Relaxed crystal structures

Pb4Zr3TiO12 (I4mm), relaxed in HSE06:
{"group": "I4mm", "cell": {"a": 8.127, "c": 8.575}, "sites": [["Pb", "8c", 0.2377, 0.2377, 0], ["Zr", "2a", 0, 0, 0.2918], ["Zr", "4b", 0, 0.5, 0.2848], ["Ti", "2a", 0, 0, 0.7744], ["O", "2a", 0, 0, 0.0635], ["O", "2a", 0, 0, 0.5732], ["O", "4b", 0, 0.5, 0.0563], ["O", "8d", 0.2404, 0, 0.822], ["O", "8d", 0.2513, 0, 0.3291]]}
